Relaxed structures from a DFT study of the aqueous equilibrium [Ga(C6H4O2)(H2O)4]⁺ + C6H4O2²⁻ ⇌ [Ga(C6H4O2)2(H2O)]⁻ + 3 H2O; ligand, in any protonation state: catecholate

They can include metastable forms and fragments. Learned potentials proposed many of the starting structures.

A dissolved species (12 C, 1 Ga, 12 H and 6 O atoms, charge -1, singlet), relaxed in B3LYP-D4 in a continuum of water:
31
pbc="F F F"
Ga -0.507 -0.442 0.195
O 0.257 -1.915 -0.798
C 0.42 -1.566 -2.09
C 0.926 -2.434 -3.061
C 1.071 -2.003 -4.391
C 0.707 -0.703 -4.75
C 0.196 0.179 -3.783
C 0.048 -0.235 -2.454
O -0.434 0.553 -1.479
H 1.207 -3.45 -2.768
H 1.469 -2.692 -5.142
H 0.818 -0.365 -5.784
H -0.092 1.199 -4.053
O -1.491 0.805 1.292
C -0.652 1.452 2.124
C -1.079 2.399 3.06
C -0.149 3.037 3.898
C 1.21 2.727 3.802
C 1.652 1.775 2.866
C 0.738 1.133 2.024
O 1.088 0.214 1.108
H -2.145 2.633 3.126
H -0.496 3.777 4.625
H 1.936 3.221 4.453
H 2.713 1.525 2.783
O -0.756 -1.946 1.782
O -2.485 -1.161 -0.364
H -0.3 -2.769 1.536
H -0.333 -1.659 2.608
H -2.449 -2.048 -0.758
H -3.088 -1.239 0.393

A dissolved species (12 C, 1 Ga, 10 H and 5 O atoms, charge -1, singlet), relaxed in B3LYP-D4 in a continuum of water:
28
pbc="F F F"
Ga -0.046 0.401 0.07
O 1.258 -0.424 1.196
C 0.71 -0.78 2.379
C 1.433 -1.367 3.419
C 0.786 -1.707 4.62
C -0.581 -1.46 4.775
C -1.317 -0.87 3.733
C -0.684 -0.528 2.535
O -1.316 0.032 1.486
H 2.502 -1.555 3.285
H 1.358 -2.166 5.43
H -1.085 -1.724 5.709
H -2.387 -0.673 3.845
O 1.225 0.79 -1.341
C 0.643 0.618 -2.542
C 1.282 0.867 -3.76
C 0.601 0.652 -4.97
C -0.717 0.189 -4.963
C -1.371 -0.064 -3.744
C -0.702 0.148 -2.537
O -1.26 -0.071 -1.326
H 2.314 1.229 -3.754
H 1.11 0.849 -5.917
H -1.247 0.021 -5.905
H -2.402 -0.427 -3.725
O -0.22 2.411 0.452
H -0.424 2.652 1.372
H 0.537 2.957 0.177

A dissolved species (12 C, 1 Ga, 12 H and 6 O atoms, charge -1, singlet), relaxed in B3LYP-D4 in a continuum of water:
31
pbc="F F F"
Ga -0.209 0.187 -0.793
O -0.651 -0.619 0.847
C -0.493 -1.92 1.171
C 0.369 -2.285 2.22
C 0.502 -3.616 2.627
C -0.227 -4.617 1.977
C -1.076 -4.275 0.919
C -1.214 -2.946 0.503
O -2.088 -2.671 -0.512
H 0.926 -1.49 2.72
H 1.175 -3.868 3.451
H -0.135 -5.661 2.284
H -1.65 -5.043 0.393
O -1.33 1.757 -0.571
C -0.577 2.867 -0.664
C -1.081 4.165 -0.54
C -0.22 5.27 -0.651
C 1.144 5.08 -0.885
C 1.663 3.779 -1.012
C 0.815 2.677 -0.904
O 1.242 1.397 -1.014
H -2.15 4.305 -0.356
H -0.625 6.281 -0.551
H 1.814 5.939 -0.971
H 2.729 3.616 -1.196
O -1.173 -0.733 -2.107
O 1.431 -1.265 -1.11
H -0.595 -1.199 -2.728
H -1.78 -1.911 -1.085
H 1.229 -2.177 -0.839
H 2.234 -1.024 -0.62

A dissolved species (12 C, 1 Ga, 8 H and 4 O atoms, charge -1, singlet), relaxed in B3LYP-D4 in a continuum of water:
25
pbc="F F F"
Ga 0.013 -0.006 0.008
O 0.177 -0.955 1.617
C -0.989 -1.623 1.827
C -1.213 -2.432 2.942
C -2.445 -3.088 3.091
C -3.447 -2.936 2.128
C -3.229 -2.125 1.003
C -2.008 -1.469 0.846
O -1.726 -0.668 -0.216
H -0.422 -2.543 3.687
H -2.616 -3.721 3.966
H -4.405 -3.447 2.246
H -4.003 -1.997 0.242
O 0.309 1.846 -0.027
C 1.247 2.099 -0.978
C 1.703 3.385 -1.274
C 2.675 3.568 -2.269
C 3.189 2.47 -2.964
C 2.737 1.173 -2.673
C 1.77 0.981 -1.685
O 1.284 -0.244 -1.35
H 1.293 4.235 -0.723
H 3.028 4.577 -2.498
H 3.947 2.614 -3.739
H 3.131 0.305 -3.208

A dissolved species with 12 outer waters (12 C, 1 Ga, 36 H and 18 O atoms, charge -1, singlet), relaxed in B3LYP-D4 in a continuum of water:
67
pbc="F F F"
Ga -0.43 -0.214 -0.506
O 0.51 -1.553 -1.605
C 1.002 -0.982 -2.728
C 1.887 -1.629 -3.593
C 2.352 -0.968 -4.743
C 1.932 0.336 -5.019
C 1.05 0.996 -4.148
C 0.582 0.349 -3
O -0.251 0.919 -2.11
H 2.205 -2.649 -3.363
H 3.043 -1.479 -5.418
H 2.293 0.852 -5.913
H 0.724 2.02 -4.35
O -1.347 1.121 0.598
C -0.468 1.851 1.321
C -0.854 2.895 2.162
C 0.115 3.607 2.887
C 1.467 3.272 2.77
C 1.863 2.222 1.927
C 0.905 1.509 1.201
O 1.21 0.477 0.384
H -1.915 3.144 2.248
H -0.195 4.424 3.545
H 2.222 3.826 3.334
H 2.916 1.948 1.828
O -0.635 -1.684 0.921
O -2.336 -0.83 -1.116
H 0.075 -2.364 0.83
H -0.583 -1.327 1.861
H -2.276 -1.757 -1.461
H -2.925 -0.849 -0.325
O -3.535 -0.302 1.345
H -4.307 0.264 1.107
H -2.758 0.305 1.278
O 1.858 -1.775 4.205
H 2.26 -1.628 3.311
H 1.913 -2.731 4.351
O 2.77 -1.324 1.676
H 3.679 -1.078 1.387
H 2.183 -0.662 1.225
O -5.43 1.504 0.428
H -5.985 1.134 -0.275
H -4.686 1.967 -0.045
O -2.432 1.993 -3.213
H -2.954 1.255 -3.562
H -1.615 1.57 -2.828
O -0.574 -0.769 3.381
H -1.414 -1.127 3.742
H 0.182 -1.215 3.827
O -3.229 -1.457 3.818
H -3.436 -2.4 3.732
H -3.424 -1.07 2.927
O 1.506 -3.297 0.222
H 2.101 -2.709 0.745
H 1.316 -2.768 -0.589
O 3.393 0.801 -1.174
H 3.199 0.314 -1.99
H 2.567 0.704 -0.628
O -1.552 -3.22 -2.155
H -1.573 -3.966 -1.537
H -0.685 -2.771 -1.989
O -3.228 2.674 -0.638
H -3.063 2.487 -1.591
H -2.541 2.132 -0.178
O 5.134 -0.499 0.481
H 5.643 0.176 0.956
H 4.581 0.005 -0.17

A dissolved species with 12 outer waters (12 C, 1 Ga, 34 H and 17 O atoms, charge -1, singlet), relaxed in B3LYP-D4 in a continuum of water:
64
pbc="F F F"
Ga 0.149 -0.639 0.071
O 1.331 -1.735 1.146
C 0.698 -2.201 2.248
C 1.336 -2.928 3.254
C 0.607 -3.351 4.377
C -0.752 -3.047 4.488
C -1.403 -2.322 3.474
C -0.685 -1.899 2.352
O -1.221 -1.194 1.338
H 2.401 -3.152 3.156
H 1.11 -3.916 5.166
H -1.319 -3.374 5.363
H -2.467 -2.084 3.548
O 1.431 -0.558 -1.399
C 0.813 -0.278 -2.562
C 1.484 0.031 -3.747
C 0.748 0.309 -4.91
C -0.65 0.272 -4.889
C -1.332 -0.039 -3.699
C -0.604 -0.304 -2.54
O -1.175 -0.584 -1.343
H 2.576 0.055 -3.753
H 1.275 0.554 -5.836
H -1.219 0.484 -5.797
H -2.423 -0.063 -3.666
O 0.456 1.162 0.712
H -0.078 1.503 1.5
H 0.608 1.91 0.036
O -3.043 3.269 -2.005
H -3.782 3.378 -2.623
H -3.207 2.394 -1.559
O 3.569 -0.316 1.818
H 3.251 0.445 2.328
H 2.752 -0.83 1.6
O -3.431 0.865 -0.841
H -2.628 0.328 -1.046
H -3.467 0.855 0.141
O 0.92 3.07 -0.95
H 1.873 3.027 -1.213
H 0.402 3.075 -1.794
O 0.078 0.331 4.787
H -0.212 0.554 5.685
H -0.32 -0.54 4.609
O 3.939 0.303 -0.877
H 3.043 -0.028 -1.141
H 3.938 0.17 0.098
O -3.115 0.573 1.911
H -2.47 -0.169 1.733
H -3.795 0.203 2.493
O 3.574 2.873 -1.61
H 4.125 3.455 -1.066
H 3.78 1.949 -1.299
O -0.6 3.197 -3.222
H -0.569 2.379 -3.746
H -1.51 3.209 -2.829
O -2.767 -2.82 -1.4
H -2.202 -2.013 -1.366
H -3.664 -2.49 -1.245
O -0.908 1.98 2.786
H -0.563 1.437 3.534
H -1.791 1.59 2.587
O 2.57 -3.116 -0.921
H 2.223 -2.886 -0.033
H 2.31 -2.313 -1.412
